Relaxed crystal structures

Ce2CoIn8 (P4/mmm), relaxed in PBE:
{"group": "P4/mmm", "cell": {"a": 4.668, "c": 12.296}, "sites": [["Ce", "2g", 0, 0, 0.3047], ["Co", "1a", 0, 0, 0], ["In", "2e", 0, 0.5, 0.5], ["In", "2h", 0.5, 0.5, 0.3072], ["In", "4i", 0, 0.5, 0.1177]]}

LaCu2In (Fm-3m), no spin, relaxed in PBE:
{"group": "Fm-3m", "cell": {"a": 6.903}, "sites": [["La", "4a", 0, 0, 0], ["In", "4b", 0.5, 0.5, 0.5], ["Cu", "8c", 0.25, 0.25, 0.25]]}

Ce2Co3Ni (R-3m), relaxed in PBE:
{"group": "R-3m", "cell": {"a": 5.048, "c": 12.12}, "sites": [["Ce", "6c", 0, 0, 0.3761], ["Ni", "3a", 0, 0, 0], ["Co", "9d", 0.5, 0, 0.5]]}

CeScCo4 (F-43m), relaxed in PBE:
{"group": "F-43m", "cell": {"a": 6.977}, "sites": [["Ce", "4a", 0, 0, 0], ["Sc", "4c", 0.25, 0.25, 0.25], ["Co", "16e", 0.6241, 0.6241, 0.6241]]}

Ce2CoNi3 (R-3m), relaxed in PBE:
{"group": "R-3m", "cell": {"a": 5.016, "c": 12.652}, "sites": [["Ce", "6c", 0, 0, 0.3736], ["Co", "3a", 0, 0, 0], ["Ni", "9d", 0.5, 0, 0.5]]}

Ce2FeCo3 (R-3m), no spin, relaxed in PBE:
{"group": "R-3m", "cell": {"a": 5.014, "c": 12.218}, "sites": [["Ce", "6c", 0, 0, 0.3744], ["Fe", "3a", 0, 0, 0], ["Co", "9d", 0.5, 0, 0.5]]}

Ce2Co3Ga (R-3m), relaxed in PBE:
{"group": "R-3m", "cell": {"a": 5.355, "c": 11.534}, "sites": [["Ce", "6c", 0, 0, 0.3732], ["Ga", "3a", 0, 0, 0], ["Co", "9d", 0.5, 0, 0.5]]}

Ce2Co3Be (R-3m), relaxed in PBE:
{"group": "R-3m", "cell": {"a": 5.26, "c": 10.918}, "sites": [["Ce", "6c", 0, 0, 0.365], ["Be", "3a", 0, 0, 0], ["Co", "9d", 0.5, 0, 0.5]]}

Ce2Co3Al (R-3m), relaxed in PBE:
{"group": "R-3m", "cell": {"a": 5.396, "c": 11.392}, "sites": [["Ce", "6c", 0, 0, 0.3701], ["Al", "3a", 0, 0, 0], ["Co", "9d", 0.5, 0, 0.5]]}

Ce3Co5Ni (Imma), relaxed in PBE:
{"group": "Imma", "cell": {"a": 5.038, "b": 4.982, "c": 21.238}, "sites": [["Ce", "4e", 0, 0.25, 0.1294], ["Ce", "4e", 0, 0.25, 0.4555], ["Ce", "4e", 0, 0.25, 0.7904], ["Ni", "4a", 0, 0, 0], ["Co", "8h", 0, -0.0017, 0.3336], ["Co", "4c", 0.25, 0.25, 0.25], ["Co", "8i", 0.2505, 0.25, 0.5835]]}

Ce2LuCo6 (P-3m1), no spin, relaxed in PBE:
{"group": "P-3m1", "cell": {"a": 4.983, "c": 12.256}, "sites": [["Lu", "2d", "1/3", "2/3", 0.0418], ["Ce", "2d", "1/3", "2/3", 0.2949], ["Ce", "2c", 0, 0, 0.3747], ["Co", "1a", 0, 0, 0], ["Co", "2d", "1/3", "2/3", 0.6691], ["Co", "3f", 0.5, 0, 0.5], ["Co", "6i", 0.8329, 0.1671, 0.1629]]}

Ce2ScCo6 (P-3m1), relaxed in PBE:
{"group": "P-3m1", "cell": {"a": 4.93, "c": 12.364}, "sites": [["Sc", "2d", "1/3", "2/3", 0.0396], ["Ce", "2d", "1/3", "2/3", 0.291], ["Ce", "2c", 0, 0, 0.3766], ["Co", "1a", 0, 0, 0], ["Co", "2d", "1/3", "2/3", 0.6689], ["Co", "3f", 0.5, 0, 0.5], ["Co", "6i", 0.8313, 0.1687, 0.1577]]}

Ce2ScCo6 (P-3m1), no spin, relaxed in PBE:
{"group": "P-3m1", "cell": {"a": 4.93, "c": 12.238}, "sites": [["Sc", "2d", "1/3", "2/3", 0.0369], ["Ce", "2d", "1/3", "2/3", 0.2875], ["Ce", "2c", 0, 0, 0.3745], ["Co", "1a", 0, 0, 0], ["Co", "2d", "1/3", "2/3", 0.6705], ["Co", "3f", 0.5, 0, 0.5], ["Co", "6i", 0.8323, 0.1677, 0.158]]}
